Relaxed crystal structures

Dy3SbO3 (C2/m), relaxed in r2SCANh:
{"group": "C2/m", "cell": {"a": 13.025, "b": 3.85, "c": 11.654, "beta": 118.57}, "sites": [["Dy", "4i", 0.1204, 0, 0.4414], ["Dy", "4i", 0.1289, 0, 0.9002], ["Dy", "4i", 0.3441, 0, 0.7932], ["Sb", "4i", 0.3802, 0, 0.3186], ["O", "4i", 0.0631, 0, 0.1948], ["O", "4i", 0.3107, 0, 0.5908], ["O", "4i", 0.3376, 0, 0.9865]]}

La3SbO3 (C2/m), relaxed in r2SCANh:
{"group": "C2/m", "cell": {"a": 13.877, "b": 4.12, "c": 12.362, "beta": 118.66}, "sites": [["La", "4i", 0.1193, 0, 0.4443], ["La", "4i", 0.1279, 0, 0.8989], ["La", "4i", 0.3461, 0, 0.7932], ["Sb", "4i", 0.377, 0, 0.3169], ["O", "4i", 0.064, 0, 0.202], ["O", "4i", 0.3106, 0, 0.5891], ["O", "4i", 0.3392, 0, 0.9883]]}

AgSbO3 (Fd-3m), relaxed in r2SCANh:
{"group": "Fd-3m", "origin": 2, "cell": {"a": 10.255}, "sites": [["Ag", "16c", 0, 0, 0], ["Sb", "16d", 0.5, 0.5, 0.5], ["O", "48f", 0.4264, 0.125, 0.125]]}

BaSbO3 (Fm-3m), relaxed in r2SCANh:
{"group": "Fm-3m", "cell": {"a": 8.463}, "sites": [["Ba", "8c", 0.25, 0.25, 0.25], ["Sb", "4a", 0, 0, 0], ["Sb", "4b", 0.5, 0.5, 0.5], ["O", "24e", 0.236, 0, 0]]}

RhSbO4 (I41md), relaxed in r2SCANh:
{"group": "I4_1md", "cell": {"a": 6.528, "c": 6.214}, "sites": [["Rh", "4a", 0, 0, 0], ["Sb", "4a", 0, 0, 0.5075], ["O", "8b", 0, 0.3078, 0.9985], ["O", "8b", 0, 0.3077, 0.5101]]}

GaRhSb2O8 (Imm2), relaxed in r2SCANh:
{"group": "Imm2", "cell": {"a": 6.507, "b": 6.522, "c": 6.136}, "sites": [["Rh", "2a", 0, 0, 0], ["Ga", "2b", 0, 0.5, 0.25], ["Sb", "2a", 0, 0, 0.511], ["Sb", "2b", 0, 0.5, 0.7598], ["O", "4d", 0, 0.3083, 0.0036], ["O", "4c", 0.1975, 0, 0.7496], ["O", "4d", 0, 0.309, 0.5065], ["O", "4c", 0.1931, 0, 0.2607]]}

AgSbO3 (F-43m), relaxed in r2SCANh:
{"group": "F-43m", "cell": {"a": 10.25}, "sites": [["Ag", "16e", 0.1097, 0.1097, 0.1097], ["Sb", "16e", 0.6254, 0.6254, 0.6254], ["O", "24f", 0.3011, 0, 0], ["O", "24g", 0.5514, 0.25, 0.25]]}

AgSbO3 (Pn-3), relaxed in r2SCANh:
{"group": "Pn-3", "origin": 2, "cell": {"a": 9.385}, "sites": [["Ag", "4b", 0, 0, 0], ["Ag", "8e", 0.4114, 0.4114, 0.4114], ["Sb", "12g", 0.4101, 0.75, 0.25], ["O", "12f", 0.6113, 0.25, 0.25], ["O", "24h", 0.5846, 0.2514, 0.5377]]}

AgSbO3 (C2/m), relaxed in r2SCANh:
{"group": "C2/m", "cell": {"a": 5.377, "b": 9.158, "c": 6.247, "beta": 114.14}, "sites": [["Ag", "4i", 0.2107, 0, 0.4079], ["Sb", "4g", 0, 0.3304, 0], ["O", "4i", 0.2948, 0, 0.8053], ["O", "8j", 0.2161, 0.3103, 0.8084]]}
